Relaxed structures from a DFT study of a regular O atom near the interface of amorphous HfO2 on amorphous InGa3Zn2O8

They can include metastable forms and reference structures, such as a clean host or a free molecule. Learned potentials proposed many of the starting structures, and made any amorphous part.

A reaction's end (Ga30HHf40In10O160Zn20, charge +1), relaxed in HSE06:
261
Lattice="11 0 0 0 11 0 0 0 25.96" pbc="T T T"
O 6.273 8.405 0.005
Ga 0.855 4.863 0.168
O 0.636 1.352 0.386
Ga 1.799 9.374 0.557
O 4.504 5.759 0.718
O 4.289 10.991 0.659
O 0.496 8.093 0.834
O 10.268 5.856 0.932
O 3.434 8.468 0.903
Zn 4.758 1.895 0.987
In 9.755 2.434 1.102
O 7.71 9.967 1.3
Zn 7.29 0.85 1.707
O 1.82 5.513 1.655
O 7.18 5.858 1.702
Zn 7.07 7.971 1.78
In 9.778 9.807 1.836
O 1.03 10.377 1.948
Ga 1.401 1.29 2.142
O 6.214 2.619 2.132
Zn 5.698 4.584 2.063
Ga 4.493 9.773 2.09
O 3.149 2.026 2.184
Ga 0.506 6.776 2.257
O 9.013 7.785 2.349
O 0.589 3.02 2.403
In 3.46 6.765 2.439
O 9.341 0.857 2.48
O 8.906 3.73 2.536
Ga 8.896 5.617 2.523
Zn 2.609 3.845 2.692
O 5.21 8.072 2.857
O 5.773 0.043 2.99
O 1.718 7.847 3.143
O 4.224 4.906 3.357
O 10.594 5.789 3.538
O 3.333 10.165 3.467
Zn 7.545 2.894 3.593
Zn 4.047 1.004 3.696
Ga 1.504 9.652 3.729
Ga 0.158 4.065 3.893
O 10.297 9.627 3.983
O 1.167 0.741 4.09
O 8.194 6.036 4.298
In 10.083 0.778 4.51
In 9.045 7.946 4.494
Ga 6.737 10.621 4.474
O 1.895 4.274 4.567
Ga 5.438 7.846 4.705
O 7.084 8.855 4.68
O 3.483 6.888 4.875
O 8.03 0.905 4.972
O 10.246 2.947 5.034
O 6.624 3.544 5.096
Ga 3.468 5.04 5.151
O 3.695 1.935 5.281
Ga 7.229 5.174 5.552
O 1.618 9.297 5.59
O 5.901 6.41 5.715
O 5.871 0.184 6
In 1.918 1.219 6.02
Ga 2.764 8.014 6.112
Zn 5.085 2.875 6.155
O 4.576 8.661 6.352
O 9.727 7.881 6.456
O 10.8 0.299 6.578
Zn 0.013 9.303 6.683
Ga 7.441 1.042 6.776
Ga 10.463 3.363 6.801
O 4.084 4.498 6.827
Ga 4.744 10.334 7.138
O 1.07 2.613 7.315
O 10.54 5.115 7.276
O 7.946 5.164 7.279
Zn 5.677 7.209 7.411
O 3.041 10.995 7.407
O 6.324 2.283 7.573
O 9.106 2.297 7.586
Ga 9.136 6.58 7.61
O 2.061 7.402 7.694
O 8.299 10.722 7.828
Ga 9.905 0.619 8.209
Zn 0.949 5.864 8.216
O 7.408 7.606 8.26
In 7.707 3.564 8.659
Ga 4.23 4.631 8.748
O 0.424 9.78 8.684
O 5.775 10.344 8.652
O 4.564 6.611 8.884
Ga 7.467 9.365 8.896
Ga 2.208 10.328 8.91
Zn 1.779 2.624 9.032
Zn 5.48 1.506 9.185
O 3.774 2.852 9.184
O 10.215 6.861 9.206
Ga 2.876 7.364 9.418
O 6.034 4.582 9.572
O 2.371 5.442 9.562
O 3.469 9.156 9.567
O 1.976 0.771 9.998
O 9.894 0.93 10.048
Ga 10.744 8.643 10.013
O 7.208 1.991 10.068
In 6.326 6.593 10.198
O 8.967 9.242 10.174
O 8.887 4.119 10.456
O 6.443 8.785 10.526
O 1.383 7.814 10.598
Ga 4.884 9.86 10.648
O 0.969 3.195 10.686
Ga 9.567 5.83 10.656
O 4.876 0.686 10.811
Ga 8.299 0.861 11.03
Zn 0.487 0.395 11.118
In 3.354 1.962 11.232
O 8.151 6.787 11.196
Ga 1.784 4.783 11.307
Zn 7.185 3.419 11.505
O 3.441 3.992 11.703
O 0.011 5.463 11.719
Ga 7.967 8.702 11.736
O 5.046 6.641 11.843
O 0.131 9.555 11.891
In 10.217 3.107 11.999
O 7.767 10.583 12.251
O 4.478 9.358 12.362
O 8.279 2.047 12.506
Ga 4.64 5.042 12.522
Ga 1.268 8.045 12.47
O 10.922 1.256 12.769
O 2.757 0.936 12.922
O 6.154 4.082 12.892
O 2.149 6.33 12.871
Zn 5.631 8.039 13.158
O 1.237 3.655 13.316
O 7.555 8.078 13.417
Zn 10.316 10.434 13.431
O 10.678 7.453 13.502
Zn 3.465 10.237 13.629
O 9.682 4.202 13.743
Hf 0.312 5.421 13.859
Hf 7.376 0.773 14.095
Hf 1.459 1.86 14.116
O 2.11 8.626 14.092
O 4.338 5.227 14.394
H 10.688 7.848 14.387
Zn 8.28 6.791 14.644
O 5.663 2.019 14.693
Hf 3.188 6.904 14.747
O 8.913 10.659 14.742
Hf 5.838 4.018 14.976
O 4.919 7.927 14.972
O 0.563 10.92 15.071
O 8.369 2.1 15.34
O 6.092 10.612 15.27
O 7.471 5.078 15.358
O 1.682 5.623 15.388
O 2.877 2.348 15.524
O 3.314 10.557 15.532
O 0.115 2.382 15.626
O 10.115 5.878 15.56
Hf 9.29 3.946 15.809
Hf 9.889 0.842 16.104
Hf 4.581 1 16.122
Hf 1.579 9.502 16.159
O 7.817 7.714 16.298
Hf 6.118 8.869 16.465
O 2.656 7.685 16.606
O 10.962 8.117 16.603
O 5.535 4.002 16.966
O 10.995 4.15 17.127
Hf 0.696 6.234 17.084
Hf 1.806 3.034 17.159
O 10.142 10.387 17.489
O 5.938 1.234 17.597
O 8.453 4.345 17.615
O 5.407 7.211 17.577
Hf 9.122 8.499 17.731
Hf 6.864 5.708 17.797
O 7.505 9.735 17.845
O 9.492 1.867 17.864
O 3.515 1.966 17.898
O 4.939 9.739 17.942
O 2.184 10.095 17.893
O 2.201 4.863 18.021
O 1.043 1.733 18.454
Hf 3.644 8.11 18.457
O 8.227 6.888 18.742
Hf 5.304 2.899 18.768
Hf 10.017 3.683 18.917
O 10.734 5.805 18.903
O 1.622 7.541 18.972
Hf 10.07 0.437 19.236
Hf 6.399 10.97 19.211
Hf 2.684 0.529 19.31
O 6.057 4.846 19.377
O 10.123 8.476 19.519
O 3.789 6.498 19.702
O 6.914 2.143 19.783
Hf 1.754 5.652 19.925
O 4.634 0.949 19.973
O 3.241 9.453 20.096
O 8.355 10.829 20.098
O 8.811 4.554 20.241
O 0.777 10.822 20.16
O 0.712 3.902 20.275
O 9.878 2.098 20.434
O 4.243 3.462 20.427
Hf 9.448 6.528 20.455
Hf 0.947 8.805 20.523
O 6.139 9.776 20.92
O 2.364 1.655 21.092
Hf 4.716 5.353 21.18
Hf 7.578 3.289 21.303
O 0.399 6.82 21.264
O 8.067 7.72 21.338
Hf 0.554 2.305 21.531
O 2.627 5.584 21.746
Hf 8.092 9.661 21.803
Hf 4.365 9.073 21.867
O 10.278 9.501 21.917
Hf 4.212 2.032 21.992
O 6.614 4.937 21.965
O 5.284 7.208 22.008
O 2.279 8.449 22.135
O 6.22 2.166 22.506
O 9.113 5.717 22.463
O 4.223 10.989 22.518
O 8.693 2.825 22.921
O 4.23 3.988 22.892
Hf 7.22 6.706 22.945
O 0.465 3.486 23.118
Hf 1.626 6.782 23.074
O 0.432 0.949 23.221
O 7.166 8.742 23.47
O 8.673 10.765 23.485
Hf 10.662 10.165 23.737
Hf 9.652 4.385 23.858
O 3.158 1.729 24.011
O 0.327 8.221 23.961
O 4.263 8.947 24.008
Hf 7.093 2.225 24.417
O 3.097 6.377 24.396
O 0.297 5.805 24.497
O 5.781 5.987 24.457
Hf 3.921 10.882 24.558
O 6.077 0.331 24.693
Hf 1.264 2.192 24.667
O 8.459 6.643 24.721
Hf 4.133 4.502 24.776
O 8.009 3.973 25.014
O 1.921 10.315 24.962
Hf 7.493 9.96 25.138
O 5.407 3.023 25.401
Hf 10.186 7.375 25.388
Hf 4.621 7.477 25.352
O 10.661 3.506 25.523
O 2.317 3.84 25.453
O 9.6 9.429 25.492
Zn 7.209 5.526 25.794
O 8.211 1.333 25.893
